Relaxed structures from a DFT study of an adlayer of TiCp on Al-terminated γ-TiAl(110)

They can include metastable forms and reference structures, such as a clean host or a free molecule. Learned potentials proposed many of the starting structures, and made any amorphous part.

A slab (Al48C20H20Ti40), relaxed in rev-vdW-DF2 with the first 48 atoms held:
128
Lattice="12.1905 0 0 -4.0635 11.2331 0 0 0 27.5" pbc="T T F"
Al 0 1.404 6
Al 4.064 1.404 6
Al 8.127 1.404 6
Al 0 4.212 6
Al 4.064 4.212 6
Al 8.127 4.212 6
Al 0 7.021 6
Al 4.064 7.021 6
Al 8.127 7.021 6
Al 0 9.829 6
Al 4.064 9.829 6
Al 8.127 9.829 6
Ti 2.032 0 7.404
Ti 6.095 0 7.404
Ti 10.159 0 7.404
Ti 2.032 2.808 7.404
Ti 6.095 2.808 7.404
Ti 10.159 2.808 7.404
Ti -2.032 5.617 7.404
Ti 2.032 5.617 7.404
Ti 6.095 5.617 7.404
Ti -2.032 8.425 7.404
Ti 2.032 8.425 7.404
Ti 6.095 8.425 7.404
Al 0 1.404 8.808
Al 4.064 1.404 8.808
Al 8.127 1.404 8.808
Al 0 4.212 8.808
Al 4.064 4.212 8.808
Al 8.127 4.212 8.808
Al 0 7.021 8.808
Al 4.064 7.021 8.808
Al 8.127 7.021 8.808
Al 0 9.829 8.808
Al 4.064 9.829 8.808
Al 8.127 9.829 8.808
Ti 2.032 0 10.212
Ti 6.095 0 10.212
Ti 10.159 0 10.212
Ti 2.032 2.808 10.212
Ti 6.095 2.808 10.212
Ti 10.159 2.808 10.212
Ti -2.032 5.617 10.212
Ti 2.032 5.617 10.212
Ti 6.095 5.617 10.212
Ti -2.032 8.425 10.212
Ti 2.032 8.425 10.212
Ti 6.095 8.425 10.212
Al 4.077 1.358 11.613
Al 8.11 1.382 11.603
Al 4.077 4.232 11.605
Al 8.114 4.242 11.612
Al 4.076 6.993 11.614
Al 8.115 7.003 11.609
Al 4.081 9.853 11.601
Al 8.113 9.877 11.612
Al 0.007 1.418 11.659
Al 0 4.23 11.669
Al -0.001 7.007 11.67
Al -0.007 9.817 11.661
Ti 2.155 2.809 12.962
Ti 6.093 2.788 12.951
Ti 10.043 2.831 12.965
Ti 6.095 5.618 13.04
Ti -2.155 8.43 12.965
Ti 2.149 8.408 12.968
Ti 6.098 8.448 12.952
Ti 2.031 0.004 13.126
Ti 10.149 0.054 13.08
Ti 2.048 5.611 13.13
Ti 10.143 5.629 13.131
Ti 2.041 11.183 13.08
Al 8.063 1.398 14.347
Al 4.129 9.837 14.344
Al -0.002 1.423 14.444
Al 4.128 1.374 14.358
Al 4.15 4.21 14.354
Al 8.047 4.225 14.372
Al 4.143 7.01 14.379
Al 8.039 7.024 14.362
Al -0.002 9.816 14.45
Al 8.062 9.861 14.354
Al -0.005 4.21 14.458
Al 0.004 7.032 14.46
Ti 2.081 2.815 15.617
Ti 10.119 2.784 15.627
Ti -2.085 8.425 15.627
Ti 2.073 8.462 15.632
H 4.784 9.469 16.932
H 7.398 1.878 16.981
H 4.868 3.51 16.976
H 7.301 7.901 17.029
H 8.262 10.427 17.137
H 3.988 0.971 17.242
C 8.407 2.216 17.215
C 3.847 3.212 17.212
C 3.779 9.129 17.182
H 8.125 4.436 17.321
C 8.329 8.183 17.253
C -3.354 9.517 17.304
H 2.594 11.024 17.334
C 3.382 1.868 17.352
C 8.791 3.58 17.397
H 4.095 6.922 17.409
C 3.415 7.771 17.438
H 9.562 0.315 17.474
C 9.528 1.4 17.527
C 2.773 4.081 17.54
H 2.793 5.164 17.481
C 2.648 9.945 17.456
C 9.376 7.304 17.631
H 9.314 6.222 17.669
C -1.99 9.45 17.716
C 2.019 1.919 17.769
C 10.156 3.595 17.811
C 10.602 2.241 17.89
C 1.65 3.294 17.884
C 2.053 7.76 17.859
C -1.663 8.075 17.919
C 1.588 9.109 17.868
H -1.338 10.302 17.884
H 1.393 1.061 17.997
H -1.446 4.478 18.049
H -0.604 1.904 18.189
H 0.683 3.681 18.185
H 1.479 6.885 18.154
H -0.707 7.677 18.243
H 0.6 9.446 18.156

A slab (Al48C25H25Ti41, net moment 1.9 μB), relaxed in rev-vdW-DF2 with the first 48 atoms held:
139
Lattice="12.1905 0 0 -4.0635 11.2331 0 0 0 27.5" pbc="T T F"
Al 0 1.404 6
Al 4.064 1.404 6
Al 8.127 1.404 6
Al 0 4.212 6
Al 4.064 4.212 6
Al 8.127 4.212 6
Al 0 7.021 6
Al 4.064 7.021 6
Al 8.127 7.021 6
Al 0 9.829 6
Al 4.064 9.829 6
Al 8.127 9.829 6
Ti 2.032 0 7.404
Ti 6.095 0 7.404
Ti 10.159 0 7.404
Ti 2.032 2.808 7.404
Ti 6.095 2.808 7.404
Ti 10.159 2.808 7.404
Ti -2.032 5.617 7.404
Ti 2.032 5.617 7.404
Ti 6.095 5.617 7.404
Ti -2.032 8.425 7.404
Ti 2.032 8.425 7.404
Ti 6.095 8.425 7.404
Al 0 1.404 8.808
Al 4.064 1.404 8.808
Al 8.127 1.404 8.808
Al 0 4.212 8.808
Al 4.064 4.212 8.808
Al 8.127 4.212 8.808
Al 0 7.021 8.808
Al 4.064 7.021 8.808
Al 8.127 7.021 8.808
Al 0 9.829 8.808
Al 4.064 9.829 8.808
Al 8.127 9.829 8.808
Ti 2.032 0 10.212
Ti 6.095 0 10.212
Ti 10.159 0 10.212
Ti 2.032 2.808 10.212
Ti 6.095 2.808 10.212
Ti 10.159 2.808 10.212
Ti -2.032 5.617 10.212
Ti 2.032 5.617 10.212
Ti 6.095 5.617 10.212
Ti -2.032 8.425 10.212
Ti 2.032 8.425 10.212
Ti 6.095 8.425 10.212
Al -0.025 1.421 11.6
Al 4.064 1.392 11.634
Al 8.146 1.415 11.603
Al 0.004 4.215 11.633
Al 4.062 4.202 11.61
Al 8.125 4.212 11.639
Al -0.013 7.011 11.604
Al 4.062 7.032 11.631
Al 8.151 6.992 11.631
Al -0.01 9.844 11.63
Al 4.073 9.806 11.637
Al 8.122 9.814 11.615
Ti 2.042 2.778 13.031
Ti 6.071 2.775 13.043
Ti 2.085 5.64 13.008
Ti 6.031 5.628 13.043
Ti -2.021 8.445 13.047
Ti 1.919 8.435 13.003
Ti 6.201 8.393 13.01
Ti -2.14 11.219 12.979
Ti 2.131 11.218 12.997
Ti 6.092 11.191 13.025
Ti 10.17 2.821 13.099
Ti -2.017 5.615 13.078
Al -0.022 1.397 14.318
Al 8.148 1.373 14.326
Al 0.076 4.199 14.335
Al 4.042 4.2 14.339
Al 8.081 4.184 14.332
Al 0.013 7.008 14.339
Al 4.046 1.415 14.395
Al 4.027 7.007 14.405
Al 8.154 6.964 14.403
Al 4.055 9.815 14.464
Al 8.111 9.798 14.456
Al 0.003 9.868 14.451
Ti 2.05 0.064 15.65
Ti 5.982 8.319 15.694
Ti 6.031 0.105 15.775
Ti 2.077 8.422 15.787
Ti 10.174 5.045 15.901
H 6.451 3.096 16.348
H -0.743 7.335 16.537
H 8.699 1.565 16.58
H 0.115 2.283 16.576
H 1.343 5.535 16.562
H 7.458 5.839 16.702
C 7.696 1.306 16.918
C 0.755 1.489 16.948
C 6.549 2.16 16.894
C 0.275 7.488 16.908
C 1.323 6.52 17.018
C 6.95 6.719 17.083
H 7.469 11.009 17.124
H 10.341 2.305 17.244
C 0.335 0.173 17.298
H 2.686 2.571 17.257
H 4.877 5.955 17.268
H 8.606 8.204 17.325
C 2.11 1.656 17.359
C 5.572 6.777 17.403
C 7.554 7.961 17.441
C 10.276 3.341 17.561
C 7.383 0.172 17.725
C 5.541 1.552 17.659
H 8.071 3.7 17.748
C 0.652 8.639 17.659
H 4.559 1.972 17.837
H 0.242 3.911 17.825
C 9.085 4.078 17.798
C -0.808 4.186 17.846
C 2.341 7.084 17.802
H 0.025 9.506 17.819
C -2.63 10.758 17.917
C 2.516 0.436 17.965
C 5.323 8.06 17.972
C 6.54 8.779 17.996
H 4.009 10.606 17.976
H 3.257 6.584 18.086
C 6.048 0.328 18.171
C 9.464 5.371 18.246
C 1.939 8.389 18.194
C -1.32 5.428 18.287
H -2.607 9.74 18.298
H 3.48 0.232 18.414
H 4.382 8.43 18.354
H 6.66 9.78 18.4
H 8.791 6.151 18.581
H -0.734 6.266 18.645
H 2.501 9.053 18.842
H 1.451 10.888 18.834

A slab (Al48C25H25Ti41, net moment 1.9 μB), relaxed in rev-vdW-DF2 with the first 48 atoms held:
139
Lattice="12.1905 0 0 -4.0635 11.2331 0 0 0 27.5" pbc="T T F"
Al 0 1.404 6
Al 4.064 1.404 6
Al 8.127 1.404 6
Al 0 4.212 6
Al 4.064 4.212 6
Al 8.127 4.212 6
Al 0 7.021 6
Al 4.064 7.021 6
Al 8.127 7.021 6
Al 0 9.829 6
Al 4.064 9.829 6
Al 8.127 9.829 6
Ti 2.032 0 7.404
Ti 6.095 0 7.404
Ti 10.159 0 7.404
Ti 2.032 2.808 7.404
Ti 6.095 2.808 7.404
Ti 10.159 2.808 7.404
Ti -2.032 5.617 7.404
Ti 2.032 5.617 7.404
Ti 6.095 5.617 7.404
Ti -2.032 8.425 7.404
Ti 2.032 8.425 7.404
Ti 6.095 8.425 7.404
Al 0 1.404 8.808
Al 4.064 1.404 8.808
Al 8.127 1.404 8.808
Al 0 4.212 8.808
Al 4.064 4.212 8.808
Al 8.127 4.212 8.808
Al 0 7.021 8.808
Al 4.064 7.021 8.808
Al 8.127 7.021 8.808
Al 0 9.829 8.808
Al 4.064 9.829 8.808
Al 8.127 9.829 8.808
Ti 2.032 0 10.212
Ti 6.095 0 10.212
Ti 10.159 0 10.212
Ti 2.032 2.808 10.212
Ti 6.095 2.808 10.212
Ti 10.159 2.808 10.212
Ti -2.032 5.617 10.212
Ti 2.032 5.617 10.212
Ti 6.095 5.617 10.212
Ti -2.032 8.425 10.212
Ti 2.032 8.425 10.212
Ti 6.095 8.425 10.212
Al -0.025 1.424 11.6
Al 4.064 1.396 11.634
Al 8.145 1.418 11.602
Al 0.005 4.218 11.633
Al 4.062 4.206 11.61
Al 8.125 4.215 11.639
Al -0.013 7.014 11.605
Al 4.061 7.036 11.632
Al 8.15 6.995 11.631
Al -0.01 9.848 11.63
Al 4.072 9.81 11.638
Al 8.123 9.817 11.615
Ti 2.04 2.785 13.031
Ti 6.072 2.783 13.042
Ti 2.085 5.647 13.009
Ti 6.029 5.635 13.045
Ti 1.918 8.441 13.003
Ti 6.201 8.399 13.01
Ti -2.021 8.45 13.047
Ti -2.14 11.225 12.979
Ti 2.13 11.225 12.998
Ti 6.091 11.196 13.025
Ti 10.17 2.828 13.096
Ti -2.017 5.623 13.077
Al -0.024 1.404 14.317
Al 8.148 1.381 14.326
Al 0.074 4.206 14.336
Al 4.041 4.208 14.339
Al 8.084 4.193 14.33
Al 0.013 7.014 14.341
Al 4.045 1.425 14.394
Al 4.025 7.017 14.408
Al 8.152 6.972 14.404
Al 4.053 9.826 14.464
Al 8.112 9.807 14.457
Al 0.002 9.879 14.45
Ti 2.05 0.08 15.65
Ti 5.981 8.335 15.695
Ti 6.029 0.124 15.777
Ti 2.073 8.444 15.787
Ti 10.175 5.07 15.898
H 6.434 3.124 16.329
H 8.693 1.609 16.561
H 0.112 2.303 16.57
H 1.308 5.573 16.584
H -0.752 7.397 16.556
H 7.455 5.858 16.706
C 7.692 1.343 16.9
C 0.753 1.511 16.944
C 6.541 2.191 16.88
C 0.265 7.539 16.931
C 1.305 6.562 17.034
C 6.948 6.739 17.086
H 7.469 11.03 17.125
H 10.336 2.328 17.242
H 2.684 2.596 17.248
C 0.335 0.196 17.298
H 4.875 5.977 17.276
H 8.606 8.224 17.323
C 2.108 1.68 17.354
C 5.571 6.8 17.408
C 7.554 7.982 17.441
C 10.272 3.364 17.559
C 7.392 0.213 17.719
C 5.542 1.584 17.657
H 8.067 3.727 17.742
C 0.662 8.69 17.67
H 4.56 2 17.84
H 0.238 3.929 17.826
C 9.082 4.103 17.795
C -0.811 4.207 17.845
C 2.337 7.118 17.803
H 0.046 9.565 17.83
C -2.629 10.783 17.918
C 2.516 0.463 17.963
C 5.324 8.084 17.974
C 6.541 8.802 17.996
H 4.024 10.653 17.971
H 3.25 6.61 18.081
C 6.06 0.366 18.175
C 9.463 5.395 18.242
C 1.952 8.429 18.192
C -1.321 5.45 18.285
H -2.606 9.767 18.304
H 3.48 0.263 18.414
H 4.385 8.456 18.357
H 6.663 9.803 18.398
H 8.791 6.177 18.578
H -0.734 6.286 18.645
H 2.526 9.093 18.831
H 1.472 10.929 18.848

A slab (Al48C25H25Ti41, net moment 1.9 μB), relaxed in rev-vdW-DF2 with the first 48 atoms held:
139
Lattice="12.1905 0 0 -4.0635 11.2331 0 0 0 27.5" pbc="T T F"
Al 0 1.404 6
Al 4.064 1.404 6
Al 8.127 1.404 6
Al 0 4.212 6
Al 4.064 4.212 6
Al 8.127 4.212 6
Al 0 7.021 6
Al 4.064 7.021 6
Al 8.127 7.021 6
Al 0 9.829 6
Al 4.064 9.829 6
Al 8.127 9.829 6
Ti 2.032 0 7.404
Ti 6.095 0 7.404
Ti 10.159 0 7.404
Ti 2.032 2.808 7.404
Ti 6.095 2.808 7.404
Ti 10.159 2.808 7.404
Ti -2.032 5.617 7.404
Ti 2.032 5.617 7.404
Ti 6.095 5.617 7.404
Ti -2.032 8.425 7.404
Ti 2.032 8.425 7.404
Ti 6.095 8.425 7.404
Al 0 1.404 8.808
Al 4.064 1.404 8.808
Al 8.127 1.404 8.808
Al 0 4.212 8.808
Al 4.064 4.212 8.808
Al 8.127 4.212 8.808
Al 0 7.021 8.808
Al 4.064 7.021 8.808
Al 8.127 7.021 8.808
Al 0 9.829 8.808
Al 4.064 9.829 8.808
Al 8.127 9.829 8.808
Ti 2.032 0 10.212
Ti 6.095 0 10.212
Ti 10.159 0 10.212
Ti 2.032 2.808 10.212
Ti 6.095 2.808 10.212
Ti 10.159 2.808 10.212
Ti -2.032 5.617 10.212
Ti 2.032 5.617 10.212
Ti 6.095 5.617 10.212
Ti -2.032 8.425 10.212
Ti 2.032 8.425 10.212
Ti 6.095 8.425 10.212
Al -0.023 1.423 11.6
Al 4.066 1.395 11.634
Al 8.147 1.417 11.602
Al 0.006 4.218 11.633
Al 4.063 4.205 11.61
Al 8.127 4.214 11.639
Al -0.012 7.013 11.607
Al 4.063 7.034 11.632
Al 8.152 6.994 11.629
Al -0.008 9.846 11.631
Al 4.074 9.808 11.637
Al 8.125 9.817 11.615
Ti 2.044 2.783 13.031
Ti 6.075 2.78 13.042
Ti 2.089 5.645 13.011
Ti 6.034 5.633 13.042
Ti -2.018 8.449 13.049
Ti 1.922 8.438 13.003
Ti 6.205 8.398 13.008
Ti -2.136 11.224 12.98
Ti 2.133 11.222 12.999
Ti 6.095 11.195 13.023
Ti 10.173 2.827 13.097
Ti -2.016 5.621 13.079
Al -0.02 1.402 14.317
Al 8.152 1.378 14.324
Al 0.079 4.204 14.336
Al 4.047 4.205 14.339
Al 8.087 4.191 14.331
Al 0.017 7.012 14.344
Al 4.053 1.422 14.395
Al 4.035 7.014 14.408
Al 8.154 6.971 14.398
Al 4.061 9.821 14.46
Al 8.117 9.808 14.457
Al 0.008 9.873 14.455
Ti 2.061 0.078 15.652
Ti 5.997 8.335 15.692
Ti 6.042 0.117 15.777
Ti 2.089 8.437 15.786
Ti 10.185 5.054 15.903
H 6.458 3.114 16.337
H 8.719 1.598 16.549
H 0.157 2.321 16.576
H 1.349 5.559 16.577
H -0.72 7.373 16.571
H 7.499 5.86 16.685
C 7.719 1.329 16.89
C 6.568 2.179 16.883
C 0.298 7.518 16.94
C 0.79 1.525 16.955
C 1.343 6.545 17.032
C 6.991 6.741 17.064
H 7.488 11.061 17.145
H 2.734 2.588 17.244
C 0.359 0.216 17.312
H 10.371 2.317 17.251
H 4.925 5.966 17.275
H 8.646 8.23 17.295
C 2.15 1.679 17.354
C 5.617 6.792 17.402
C 7.595 7.984 17.42
C 10.3 3.353 17.566
C 7.424 0.197 17.707
C 5.576 1.57 17.667
C 0.696 8.669 17.68
H 8.093 3.697 17.756
H 0.262 3.939 17.828
C 9.104 4.081 17.806
C -0.79 4.206 17.849
C 2.379 7.105 17.795
H 0.076 9.54 17.848
H 4.596 1.987 17.861
C -2.609 10.79 17.925
C 2.548 0.456 17.961
C 5.37 8.073 17.976
C 6.584 8.797 17.988
H 4.057 10.634 17.95
H 3.297 6.6 18.064
C 6.096 0.35 18.175
C 1.991 8.412 18.191
C -1.31 5.445 18.29
C 9.474 5.377 18.252
H -2.596 9.774 18.311
H 3.513 0.244 18.404
H 4.432 8.438 18.37
H 6.705 9.797 18.392
H 8.796 6.153 18.587
H -0.729 6.286 18.648
H 2.565 9.077 18.829
H 1.51 10.911 18.849

A slab (Al48C30H30Ti42, net moment 1.8 μB), relaxed in rev-vdW-DF2 with the first 48 atoms held:
150
Lattice="12.1905 0 0 -4.0635 11.2331 0 0 0 27.5" pbc="T T F"
Al 0 1.404 6
Al 4.064 1.404 6
Al 8.127 1.404 6
Al 0 4.212 6
Al 4.064 4.212 6
Al 8.127 4.212 6
Al 0 7.021 6
Al 4.064 7.021 6
Al 8.127 7.021 6
Al 0 9.829 6
Al 4.064 9.829 6
Al 8.127 9.829 6
Ti 2.032 0 7.404
Ti 6.095 0 7.404
Ti 10.159 0 7.404
Ti 2.032 2.808 7.404
Ti 6.095 2.808 7.404
Ti 10.159 2.808 7.404
Ti -2.032 5.617 7.404
Ti 2.032 5.617 7.404
Ti 6.095 5.617 7.404
Ti -2.032 8.425 7.404
Ti 2.032 8.425 7.404
Ti 6.095 8.425 7.404
Al 0 1.404 8.808
Al 4.064 1.404 8.808
Al 8.127 1.404 8.808
Al 0 4.212 8.808
Al 4.064 4.212 8.808
Al 8.127 4.212 8.808
Al 0 7.021 8.808
Al 4.064 7.021 8.808
Al 8.127 7.021 8.808
Al 0 9.829 8.808
Al 4.064 9.829 8.808
Al 8.127 9.829 8.808
Ti 2.032 0 10.212
Ti 6.095 0 10.212
Ti 10.159 0 10.212
Ti 2.032 2.808 10.212
Ti 6.095 2.808 10.212
Ti 10.159 2.808 10.212
Ti -2.032 5.617 10.212
Ti 2.032 5.617 10.212
Ti 6.095 5.617 10.212
Ti -2.032 8.425 10.212
Ti 2.032 8.425 10.212
Ti 6.095 8.425 10.212
Al 0.012 1.388 11.624
Al 4.075 1.435 11.606
Al 0 4.222 11.61
Al 8.139 4.158 11.577
Al 4.081 6.996 11.617
Al 8.131 7.039 11.569
Al 0.005 9.814 11.645
Al 4.063 9.834 11.621
Al 8.124 9.848 11.624
Al 8.095 1.398 11.671
Al 4.049 4.221 11.691
Al -0.018 7.024 11.653
Ti 6.214 5.599 12.925
Ti 10.142 5.591 12.926
Ti 2.114 8.402 12.949
Ti 2.121 0.004 13.004
Ti 10.209 2.741 13.023
Ti 1.957 2.848 13.03
Ti -2.127 8.44 12.998
Ti 6.131 8.435 13.034
Ti 6.046 11.215 13.009
Ti 6.092 2.798 13.136
Ti 1.973 11.221 13.084
Ti 1.925 5.66 13.155
Al 3.999 1.451 14.323
Al 8.236 4.099 14.309
Al 4.143 6.962 14.327
Al 8.165 7.045 14.307
Al 0.066 1.372 14.367
Al -0.06 4.231 14.389
Al -0.043 9.757 14.443
Al 4.059 9.806 14.408
Al 8.182 9.856 14.362
Al 8.101 1.375 14.511
Al 4.041 4.253 14.493
Al -0.235 7.019 14.526
Ti 6.344 5.437 15.55
Ti 1.994 8.132 15.603
Ti 10.255 0.021 15.733
Ti 5.814 2.68 16.086
H 3.03 1.175 16.241
H -1.125 3.331 16.281
H 9.111 4.143 16.378
H 9.178 6.747 16.422
C 8.207 4.751 16.491
C 8.25 6.203 16.612
H 8.938 8.587 16.723
H 1.234 11.01 16.728
C 3.921 1.537 16.766
Ti 0.723 5.806 16.775
H 1.419 2.856 16.918
H 4.717 7.526 16.875
H -2.017 10.884 16.905
C -0.552 3.884 17.026
Ti -0.296 8.34 17.042
C 3.672 7.744 17.09
C 5.042 0.738 17.165
H 3.596 9.97 17.17
C 7.06 4.27 17.268
C 3.11 9.017 17.293
C 0.772 3.552 17.443
C 2.655 6.756 17.388
H 3.229 3.55 17.489
C 7.198 6.586 17.51
C -2.522 8.808 17.494
C 3.938 2.738 17.552
H 2.981 5.726 17.586
C -1.845 10.052 17.581
C 11.327 0.821 17.721
H 0.069 1.371 17.722
C 10.016 1.367 17.715
H 9.744 2.416 17.668
H 7.158 3.274 17.742
C 9.099 0.299 17.821
H 8.024 0.417 17.82
H 6.954 7.613 17.777
C 1.751 8.873 17.78
C 7.141 10.646 17.842
C 6.474 5.452 17.895
C 5.77 10.321 17.905
C -1.077 4.825 17.961
H 10.111 5.232 17.959
H 5.364 9.327 18.046
H 7.959 9.954 17.966
C 1.519 7.427 18.139
C 5.717 1.427 18.19
C 5.023 2.647 18.436
H 1.372 9.669 18.419
H 5.576 5.468 18.511
C 1.052 4.276 18.625
C -2.096 7.988 18.571
H 6.589 1.088 18.741
C -1.003 10.006 18.713
H -2.463 6.997 18.815
C -0.085 5.063 18.935
H -0.351 10.806 19.054
H 5.315 3.395 19.167
H 1.981 4.258 19.191
H 1.374 7.195 19.206
C -1.135 8.725 19.308
H -0.176 5.745 19.777
H -0.596 8.375 20.186

A slab (Al48C30H30Ti42, net moment 0.7 μB), relaxed in rev-vdW-DF2 with the first 48 atoms held:
150
Lattice="12.1905 0 0 -4.0635 11.2331 0 0 0 27.5" pbc="T T F"
Al 0 1.404 6
Al 4.064 1.404 6
Al 8.127 1.404 6
Al 0 4.212 6
Al 4.064 4.212 6
Al 8.127 4.212 6
Al 0 7.021 6
Al 4.064 7.021 6
Al 8.127 7.021 6
Al 0 9.829 6
Al 4.064 9.829 6
Al 8.127 9.829 6
Ti 2.032 0 7.404
Ti 6.095 0 7.404
Ti 10.159 0 7.404
Ti 2.032 2.808 7.404
Ti 6.095 2.808 7.404
Ti 10.159 2.808 7.404
Ti -2.032 5.617 7.404
Ti 2.032 5.617 7.404
Ti 6.095 5.617 7.404
Ti -2.032 8.425 7.404
Ti 2.032 8.425 7.404
Ti 6.095 8.425 7.404
Al 0 1.404 8.808
Al 4.064 1.404 8.808
Al 8.127 1.404 8.808
Al 0 4.212 8.808
Al 4.064 4.212 8.808
Al 8.127 4.212 8.808
Al 0 7.021 8.808
Al 4.064 7.021 8.808
Al 8.127 7.021 8.808
Al 0 9.829 8.808
Al 4.064 9.829 8.808
Al 8.127 9.829 8.808
Ti 2.032 0 10.212
Ti 6.095 0 10.212
Ti 10.159 0 10.212
Ti 2.032 2.808 10.212
Ti 6.095 2.808 10.212
Ti 10.159 2.808 10.212
Ti -2.032 5.617 10.212
Ti 2.032 5.617 10.212
Ti 6.095 5.617 10.212
Ti -2.032 8.425 10.212
Ti 2.032 8.425 10.212
Ti 6.095 8.425 10.212
Al -0.019 1.432 11.609
Al 4.07 1.395 11.642
Al 8.13 1.427 11.623
Al 0.017 4.192 11.633
Al 4.059 4.194 11.597
Al 0.014 7.042 11.593
Al 4.058 7.03 11.619
Al 8.13 7.011 11.646
Al 0.003 9.835 11.633
Al 4.085 9.818 11.612
Al 8.105 9.797 11.586
Al 8.104 4.239 11.655
Ti 1.917 0.001 12.945
Ti 6.201 0.016 12.997
Ti 10.156 0.025 12.992
Ti 2.089 2.778 13.024
Ti 10.088 2.838 13.004
Ti -1.917 5.617 13
Ti 2.032 5.598 12.98
Ti 2.045 8.457 13.048
Ti 6.078 2.794 13.088
Ti 5.983 5.602 13.06
Ti -2.008 8.436 13.075
Ti 6.087 8.393 13.089
Al 0.049 7.018 14.295
Al 8.102 9.831 14.283
Al 4.027 1.371 14.442
Al -0.043 1.461 14.353
Al 4.022 4.163 14.372
Al 8.089 4.283 14.443
Al 4.018 7.042 14.355
Al 8.188 7.022 14.357
Al 0.001 9.811 14.371
Al 4.097 9.847 14.354
Al 8.151 1.43 14.453
Al 0.051 4.232 14.498
Ti -2.005 11.159 15.645
Ti 1.925 11.149 15.701
Ti 10.224 2.977 15.813
Ti 10.138 5.61 15.796
Ti 6.214 6.085 15.882
Ti 1.953 2.787 15.963
H 4.465 4.728 16.234
H 1.952 5.744 16.47
H 11.28 0.202 16.56
C 3.566 4.175 16.582
H 0.34 7.405 16.63
H 2.334 8.323 16.634
H -2.305 7.543 16.842
H 8.241 8.97 16.847
C 2.344 4.848 16.942
H 6.109 8.899 16.905
C -3.982 11.189 16.935
H 7.523 2.683 17.114
C 2.288 9.295 17.117
C -3.455 9.892 17.122
H 4.426 9.989 17.173
C 3.371 10.195 17.327
C 1.062 0.895 17.392
C 8.555 2.845 17.411
H 8.66 5.082 17.43
H 3.831 7.49 17.373
C 6.035 7.915 17.36
H 4.632 2.44 17.515
C 3.755 3.079 17.497
C 9.185 4.127 17.505
C -0.234 7.057 17.49
C 4.846 7.159 17.547
H 0.127 9.451 17.546
H 0.817 1.951 17.569
C -1.668 7.017 17.578
C 1.098 9.915 17.552
C 9.511 1.874 17.819
C 7.121 7.138 17.831
C -2.201 10.008 17.777
C 6.895 0.143 17.903
H 9.376 0.799 17.881
H 8.149 7.453 17.902
C 2.131 0.138 17.968
C 10.512 3.941 17.974
C 1.783 4.14 18.023
C 1.435 11.206 18.029
H -1.601 9.178 18.125
C 10.704 2.547 18.153
C 5.206 5.936 18.164
H 7.438 0.993 18.285
H -0.995 4.731 18.265
C 6.604 5.905 18.317
C 2.673 3.096 18.387
H 3.005 0.537 18.458
H 4.837 0.689 18.501
H 0.861 4.39 18.534
H 4.522 5.173 18.515
H -0.627 2.076 18.609
H 7.165 5.111 18.802
C 0.292 6.84 18.769
C -1.987 6.826 18.962
H 1.349 6.831 19.03
H 2.498 2.402 19.206
H 9.214 6.724 19.401
C -0.791 6.704 19.673
H -0.708 6.509 20.741
